Relaxed structures from a DFT study of In on Ga's site in Ga2O3 (C2/m)

They can include metastable forms and reference structures, such as a clean host or a free molecule. Learned potentials proposed many of the starting structures, and made any amorphous part.

A periodic cell (Ga67InO102), relaxed in HSE06:
170
Lattice="-3.3664 -4.563 -11.2802 -1.3865 -12.168 5.6401 -10.8923 6.084 -5.6401" pbc="T T T"
Ga -13.559 1.519 -15.256
O -13.094 -4.568 -13.491
O -13.108 -1.521 -13.486
O -13.091 1.527 -13.483
Ga -10.206 -3.051 -12.942
Ga -10.207 -0.013 -12.942
O -9.213 -4.569 -12.659
O -9.22 -1.532 -12.649
Ga -13.438 -6.088 -12.333
Ga -13.435 -3.047 -12.333
Ga -13.433 0.004 -12.326
O -11.546 -6.092 -11.652
O -11.555 -3.041 -11.651
O -5.407 -4.563 -11.644
O -11.552 -0.004 -11.645
O -13.601 -7.609 -10.923
O -7.458 -6.082 -10.93
O -13.603 -4.563 -10.926
O -7.464 -3.047 -10.914
O -13.606 -1.52 -10.92
Ga -11.723 -10.663 -10.246
Ga -11.711 -7.607 -10.238
Ga -5.57 -6.084 -10.227
Ga -11.722 -4.551 -10.25
Ga -5.563 -3.042 -10.236
Ga -11.719 -1.515 -10.235
Ga -11.721 1.523 -10.229
O -9.791 -7.606 -9.869
O -3.655 -6.085 -9.909
O -9.814 -4.541 -9.943
O -9.806 -1.514 -9.914
O -9.81 1.516 -9.907
Ga -8.819 -9.159 -9.66
Ga -8.819 -6.054 -9.663
Ga -8.816 -3.032 -9.624
Ga -8.813 0.002 -9.622
O -12.059 -12.179 -9.075
O -12.076 -9.143 -9.104
O -5.909 -7.604 -9.06
O -12.077 -6.069 -9.105
O -5.891 -4.557 -9.08
O -12.06 -3.034 -9.08
O -5.903 -1.523 -9.077
O -12.061 0.004 -9.075
O -12.043 3.049 -9.071
O -8.304 -9.273 -7.914
O -8.305 -5.939 -7.916
O -8.36 -3.004 -7.851
O -8.36 -12.208 -7.846
O -8.353 0.014 -7.848
Ga -5.45 -13.691 -7.299
Ga -5.453 -10.654 -7.3
Ga -11.663 -9.159 -7.324
Ga -5.402 -7.604 -7.293
Ga -11.663 -6.053 -7.325
Ga -5.455 -4.558 -7.302
Ga -11.599 -3.031 -7.304
Ga -5.454 -1.519 -7.301
Ga -11.599 0.006 -7.302
Ga -11.594 3.044 -7.294
O -10.751 -7.605 -7.06
O -4.459 -12.173 -7.014
O -10.62 -10.649 -7.019
O -4.448 -9.142 -7.015
O -4.447 -6.067 -7.014
O -10.622 -4.562 -7.022
O -4.464 -3.037 -7.011
O -10.61 -1.512 -7.014
O -10.607 1.523 -7.01
O -10.603 4.563 -7.013
Ga -8.69 -13.713 -6.68
Ga -8.692 -10.702 -6.682
In -8.703 -7.606 -6.715
Ga -8.694 -4.509 -6.686
Ga -2.56 -3.041 -6.678
Ga -8.694 -1.498 -6.686
Ga -8.692 1.526 -6.682
O -6.792 -13.698 -6.001
O -6.785 -10.67 -5.996
O -12.959 -9.139 -5.991
O -12.959 -6.068 -5.99
O -6.788 -4.543 -6
O -6.797 -1.512 -6.006
O -6.798 1.521 -6.001
O -6.693 -7.606 -5.948
O -8.851 -12.188 -5.275
O -2.714 -4.562 -5.274
O -8.853 -3.023 -5.281
O -2.711 -1.519 -5.272
O -8.854 0.005 -5.279
O -8.852 3.039 -5.276
O -8.837 -9.221 -5.23
O -8.838 -5.99 -5.232
Ga -6.946 -12.174 -4.593
Ga -6.936 -9.142 -4.571
Ga -13.092 -7.603 -4.593
Ga -6.939 -6.071 -4.573
Ga -6.952 -3.037 -4.6
Ga -6.959 0 -4.596
Ga -6.964 3.035 -4.592
O -5.034 -15.21 -4.268
O -5.03 -12.176 -4.264
O -5.027 -9.136 -4.251
O -11.162 -7.603 -4.291
O -5.032 -6.079 -4.253
O -11.194 -4.553 -4.268
O -5.039 -3.037 -4.267
O -11.184 -1.52 -4.274
O -5.047 -0.001 -4.267
O -11.184 1.523 -4.269
Ga -4.042 -13.694 -3.975
Ga -4.041 -10.657 -3.974
Ga -10.203 -9.139 -3.966
Ga -4.05 -7.606 -3.978
Ga -10.203 -6.066 -3.966
Ga -4.051 -4.557 -3.976
Ga -10.197 -3.038 -3.984
Ga -4.054 -1.518 -3.979
Ga -10.199 0.001 -3.981
Ga -10.194 3.041 -3.981
O -7.274 -10.662 -3.423
O -7.301 -7.606 -3.431
O -7.276 -4.548 -3.428
O -7.295 -1.522 -3.441
O -7.302 1.515 -3.435
O -3.586 -13.689 -2.198
O -3.59 -10.652 -2.196
O -9.743 -9.125 -2.197
O -3.594 -7.606 -2.202
O -9.739 -6.082 -2.198
O -3.588 -4.559 -2.205
O -9.735 -3.045 -2.211
O -3.588 -1.524 -2.208
O -3.595 1.509 -2.204
Ga -6.839 -7.603 -1.656
Ga -6.831 -4.558 -1.655
Ga -6.838 -1.524 -1.668
Ga -6.833 -10.648 -1.648
O -5.849 -12.171 -1.361
O -5.85 -9.123 -1.366
O -5.846 -6.083 -1.375
O -11.987 -4.564 -1.371
O -5.845 -3.038 -1.353
Ga -3.93 -6.084 -1.051
Ga -3.927 -3.042 -1.05
Ga -3.945 -12.169 -1.035
Ga -3.936 -9.125 -1.043
Ga -10.079 -7.604 -1.044
Ga -10.074 -4.56 -1.045
Ga -3.93 -0.008 -1.049
O -2.048 -9.12 -0.363
O -8.189 -7.611 -0.367
O -2.046 -6.082 -0.364
O -8.179 -4.56 -0.367
O -2.042 -3.04 -0.355
O -4.106 -10.64 0.37
O -4.1 -7.603 0.367
O -10.242 -6.092 0.359
O -4.094 -4.563 0.351
Ga -2.207 -7.606 1.045
Ga -2.215 -10.642 1.052
Ga -2.208 -4.563 1.054
O -6.449 -6.109 1.341
O -6.439 -9.134 1.371
Ga -5.448 -10.649 1.664
Ga -5.447 -7.616 1.66
O -2.535 -12.17 2.207
O -2.547 -9.124 2.208
O -2.528 -6.089 2.202
Ga -2.084 -12.167 3.983

A periodic cell (Ga67InO102), relaxed in DD-r2SCAN (26.5% exact exchange):
170
Lattice="-3.3153 -4.5262 -11.2031 -1.3831 -12.0698 5.6015 -10.7797 6.0349 -5.6015" pbc="T T T"
Ga -13.4 1.507 -15.152
O -12.94 -4.531 -13.399
O -12.954 -1.508 -13.394
O -12.937 1.515 -13.391
Ga -10.092 -3.026 -12.854
Ga -10.093 -0.012 -12.853
O -9.101 -4.532 -12.575
O -9.108 -1.52 -12.565
Ga -13.289 -6.038 -12.247
Ga -13.286 -3.022 -12.248
Ga -13.283 0.005 -12.241
O -11.414 -6.042 -11.567
O -5.333 -4.526 -11.56
O -11.423 -3.015 -11.568
O -11.42 -0.003 -11.561
O -13.457 -7.547 -10.852
O -7.371 -6.033 -10.858
O -13.459 -4.526 -10.855
O -7.377 -3.023 -10.843
O -13.462 -1.507 -10.849
Ga -11.597 -10.576 -10.176
Ga -11.585 -7.545 -10.168
Ga -5.502 -6.034 -10.157
Ga -11.595 -4.514 -10.18
Ga -5.495 -3.017 -10.166
Ga -11.592 -1.503 -10.166
Ga -11.594 1.511 -10.159
O -9.707 -4.503 -9.871
O -9.683 -7.544 -9.797
O -3.606 -6.036 -9.838
O -9.698 -1.502 -9.843
O -9.702 1.504 -9.836
Ga -8.715 -9.085 -9.594
Ga -8.715 -6.004 -9.597
Ga -8.71 -3.007 -9.557
Ga -8.708 0.001 -9.555
O -11.938 -12.08 -9.013
O -11.956 -9.069 -9.042
O -5.847 -7.542 -8.997
O -11.957 -6.019 -9.043
O -5.827 -4.52 -9.018
O -11.939 -3.01 -9.017
O -5.841 -1.511 -9.013
O -11.94 0.003 -9.013
O -11.922 3.025 -9.008
O -8.203 -9.202 -7.862
O -8.204 -5.887 -7.864
O -8.259 -12.109 -7.792
O -8.259 -2.978 -7.796
O -8.252 0.014 -7.794
Ga -5.395 -10.567 -7.251
Ga -11.548 -9.086 -7.274
Ga -11.548 -6.002 -7.275
Ga -5.397 -4.521 -7.252
Ga -11.482 -3.006 -7.254
Ga -5.396 -1.506 -7.251
Ga -11.481 0.006 -7.252
Ga -5.391 -13.58 -7.25
Ga -5.342 -7.543 -7.243
Ga -11.477 3.02 -7.244
O -4.403 -12.074 -6.969
O -10.505 -10.562 -6.973
O -4.393 -9.068 -6.97
O -10.641 -7.544 -7.015
O -4.391 -6.018 -6.969
O -10.507 -4.525 -6.977
O -4.409 -3.012 -6.966
O -10.495 -1.5 -6.969
O -10.493 1.511 -6.964
O -10.488 4.526 -6.968
In -8.609 -7.544 -6.673
Ga -8.594 -13.602 -6.633
Ga -8.597 -10.616 -6.635
Ga -8.599 -4.472 -6.639
Ga -2.524 -3.016 -6.631
Ga -8.599 -1.485 -6.639
Ga -8.597 1.514 -6.636
O -6.715 -13.587 -5.956
O -6.708 -10.584 -5.951
O -6.711 -4.505 -5.954
O -6.721 -1.499 -5.96
O -6.721 1.509 -5.956
O -12.824 -9.065 -5.945
O -6.617 -7.544 -5.904
O -12.824 -6.018 -5.945
O -8.761 -12.09 -5.242
O -8.747 -9.147 -5.199
O -8.748 -5.94 -5.201
O -2.683 -4.526 -5.242
O -8.763 -2.998 -5.248
O -2.68 -1.506 -5.239
O -8.764 0.006 -5.245
O -8.762 3.015 -5.243
Ga -6.874 -12.076 -4.561
Ga -12.962 -7.541 -4.562
Ga -6.881 -3.011 -4.568
Ga -6.888 0 -4.564
Ga -6.892 3.012 -4.562
Ga -6.865 -9.069 -4.541
Ga -6.868 -6.021 -4.543
O -11.052 -7.542 -4.259
O -4.982 -15.087 -4.235
O -4.978 -12.077 -4.231
O -4.975 -9.063 -4.218
O -4.98 -6.03 -4.22
O -11.084 -4.516 -4.236
O -4.987 -3.012 -4.233
O -11.073 -1.507 -4.242
O -4.994 0 -4.235
O -11.074 1.511 -4.237
Ga -4.001 -7.545 -3.951
Ga -10.089 -3.013 -3.955
Ga -4.004 -1.505 -3.951
Ga -10.092 0.001 -3.953
Ga -10.086 3.017 -3.953
Ga -3.992 -13.583 -3.947
Ga -3.991 -10.571 -3.946
Ga -10.095 -9.066 -3.939
Ga -10.096 -6.017 -3.939
Ga -4.002 -4.52 -3.948
O -7.208 -10.576 -3.399
O -7.235 -7.544 -3.407
O -7.21 -4.51 -3.404
O -7.229 -1.509 -3.416
O -7.235 1.504 -3.411
O -3.54 -13.579 -2.182
O -3.545 -10.566 -2.181
O -9.639 -9.051 -2.183
O -3.549 -7.545 -2.187
O -9.635 -6.032 -2.184
O -3.542 -4.522 -2.19
O -9.631 -3.019 -2.195
O -3.543 -1.511 -2.193
O -3.549 1.497 -2.189
Ga -6.775 -1.511 -1.656
Ga -6.771 -10.562 -1.636
Ga -6.777 -7.541 -1.646
Ga -6.769 -4.521 -1.644
O -5.79 -12.072 -1.355
O -5.79 -9.049 -1.36
O -5.787 -6.033 -1.368
O -11.87 -4.526 -1.365
O -5.786 -3.013 -1.346
Ga -3.905 -12.07 -1.027
Ga -3.896 -9.051 -1.036
Ga -9.98 -7.542 -1.037
Ga -3.89 -6.035 -1.043
Ga -9.976 -4.522 -1.037
Ga -3.886 -3.017 -1.042
Ga -3.889 -0.007 -1.041
O -2.026 -9.047 -0.357
O -8.109 -7.549 -0.361
O -2.024 -6.033 -0.358
O -8.099 -4.523 -0.36
O -2.02 -3.015 -0.348
O -4.059 -4.526 0.345
O -4.071 -10.553 0.364
O -4.064 -7.541 0.361
O -10.149 -6.043 0.352
Ga -2.198 -10.556 1.044
Ga -2.189 -7.544 1.037
Ga -2.191 -4.526 1.047
O -6.393 -6.059 1.335
O -6.383 -9.059 1.365
Ga -5.393 -7.554 1.649
Ga -5.395 -10.562 1.654
O -2.523 -12.072 2.193
O -2.535 -9.05 2.193
O -2.515 -6.04 2.187
Ga -2.076 -12.069 3.956

A periodic cell (Ga67InO102), relaxed in r2SCAN:
170
Lattice="-3.3555 -4.5596 -11.2827 -1.3864 -12.1589 5.6413 -10.8701 6.0794 -5.6413" pbc="T T T"
Ga -13.523 1.519 -15.257
O -13.048 -4.565 -13.493
O -13.062 -1.519 -13.489
O -13.046 1.526 -13.486
Ga -10.187 -3.048 -12.947
Ga -10.188 -0.012 -12.947
O -9.188 -4.565 -12.666
O -9.195 -1.531 -12.656
Ga -13.408 -6.083 -12.335
Ga -13.405 -3.044 -12.336
Ga -13.403 0.004 -12.33
O -11.516 -6.086 -11.647
O -5.389 -4.56 -11.64
O -11.526 -3.037 -11.648
O -11.523 -0.003 -11.641
O -13.575 -7.602 -10.932
O -7.443 -6.077 -10.937
O -13.578 -4.559 -10.935
O -7.448 -3.046 -10.922
O -13.581 -1.519 -10.929
Ga -11.698 -4.547 -10.252
Ga -11.699 -10.654 -10.248
Ga -11.687 -7.6 -10.239
Ga -5.557 -6.079 -10.228
Ga -5.549 -3.039 -10.237
Ga -11.694 -1.514 -10.237
Ga -11.697 1.521 -10.23
O -9.771 -7.6 -9.862
O -3.646 -6.08 -9.906
O -9.795 -4.536 -9.939
O -9.786 -1.513 -9.911
O -9.79 1.515 -9.904
Ga -8.794 -9.153 -9.66
Ga -8.795 -6.048 -9.662
Ga -8.79 -3.029 -9.623
Ga -8.788 0.002 -9.621
O -12.051 -12.169 -9.077
O -12.069 -9.136 -9.107
O -5.913 -7.598 -9.062
O -12.07 -6.064 -9.108
O -5.892 -4.553 -9.083
O -12.052 -3.032 -9.082
O -5.907 -1.522 -9.078
O -12.053 0.003 -9.077
O -12.035 3.047 -9.073
O -8.263 -9.271 -7.918
O -8.264 -5.929 -7.92
O -8.323 -3.001 -7.851
O -8.323 -12.198 -7.847
O -8.317 0.014 -7.849
Ga -5.442 -13.68 -7.304
Ga -5.446 -10.646 -7.305
Ga -11.646 -9.153 -7.328
Ga -5.394 -7.598 -7.298
Ga -11.647 -6.046 -7.329
Ga -5.448 -4.554 -7.306
Ga -11.58 -3.029 -7.308
Ga -5.447 -1.517 -7.305
Ga -11.58 0.006 -7.306
Ga -11.575 3.042 -7.298
O -10.733 -7.599 -7.065
O -4.447 -12.163 -7.02
O -10.595 -10.64 -7.025
O -4.437 -9.135 -7.022
O -4.435 -6.062 -7.021
O -10.597 -4.559 -7.029
O -4.452 -3.035 -7.017
O -10.585 -1.511 -7.021
O -10.583 1.522 -7.016
O -10.579 4.56 -7.021
Ga -8.67 -13.702 -6.681
Ga -8.672 -10.694 -6.683
In -8.684 -7.6 -6.723
Ga -8.675 -4.505 -6.687
Ga -2.552 -3.039 -6.679
Ga -8.674 -1.496 -6.688
Ga -8.673 1.525 -6.684
O -6.774 -13.688 -5.996
O -6.767 -10.661 -5.991
O -12.93 -9.132 -5.984
O -12.931 -6.063 -5.984
O -6.77 -4.539 -5.994
O -6.78 -1.51 -6
O -6.781 1.52 -5.996
O -6.675 -7.6 -5.943
O -8.836 -12.18 -5.281
O -2.711 -4.559 -5.281
O -8.838 -3.019 -5.287
O -2.708 -1.517 -5.279
O -8.839 0.006 -5.285
O -8.837 3.037 -5.283
O -8.822 -9.216 -5.238
O -8.823 -5.983 -5.24
Ga -6.933 -12.165 -4.592
Ga -6.924 -9.136 -4.572
Ga -13.068 -7.597 -4.593
Ga -6.927 -6.065 -4.574
Ga -6.939 -3.033 -4.599
Ga -6.947 0.001 -4.595
Ga -6.951 3.034 -4.593
O -5.025 -15.198 -4.264
O -5.021 -12.167 -4.259
O -11.142 -7.597 -4.287
O -11.175 -4.549 -4.264
O -5.031 -3.034 -4.261
O -11.164 -1.519 -4.271
O -5.038 0 -4.263
O -11.165 1.522 -4.265
O -5.019 -9.13 -4.246
O -5.024 -6.074 -4.248
Ga -4.028 -13.683 -3.972
Ga -4.027 -10.649 -3.972
Ga -10.178 -9.132 -3.965
Ga -4.037 -7.601 -3.977
Ga -10.179 -6.062 -3.965
Ga -4.038 -4.553 -3.974
Ga -10.172 -3.036 -3.981
Ga -4.04 -1.516 -3.976
Ga -10.175 0.001 -3.979
Ga -10.169 3.039 -3.979
O -7.277 -10.654 -3.423
O -7.305 -7.6 -3.432
O -7.279 -4.543 -3.428
O -7.298 -1.52 -3.44
O -7.305 1.515 -3.436
O -3.561 -13.679 -2.197
O -3.566 -10.644 -2.196
O -9.706 -9.118 -2.198
O -3.57 -7.6 -2.202
O -9.703 -6.077 -2.199
O -3.564 -4.555 -2.205
O -9.699 -3.042 -2.21
O -3.563 -1.522 -2.208
O -3.57 1.508 -2.204
Ga -6.826 -10.639 -1.65
Ga -6.832 -7.597 -1.66
Ga -6.823 -4.554 -1.658
Ga -6.83 -1.522 -1.67
O -5.837 -12.161 -1.366
O -5.837 -9.116 -1.371
O -5.833 -6.078 -1.38
O -11.963 -4.56 -1.377
O -5.832 -3.035 -1.356
Ga -3.922 -6.08 -1.052
Ga -3.918 -3.039 -1.051
Ga -3.937 -12.159 -1.035
Ga -3.928 -9.117 -1.044
Ga -10.059 -7.598 -1.046
Ga -10.054 -4.556 -1.045
Ga -3.921 -0.007 -1.049
O -2.041 -9.114 -0.357
O -8.172 -7.605 -0.361
O -2.039 -6.077 -0.358
O -8.161 -4.557 -0.36
O -2.035 -3.038 -0.348
O -4.09 -4.559 0.346
O -4.103 -10.631 0.365
O -4.096 -7.597 0.361
O -10.227 -6.087 0.352
Ga -2.204 -7.6 1.045
Ga -2.214 -10.634 1.053
Ga -2.206 -4.56 1.055
O -6.44 -6.104 1.347
O -6.43 -9.126 1.377
Ga -5.435 -10.64 1.668
Ga -5.433 -7.61 1.664
O -2.549 -12.161 2.208
O -2.561 -9.116 2.208
O -2.54 -6.085 2.202
Ga -2.087 -12.158 3.982
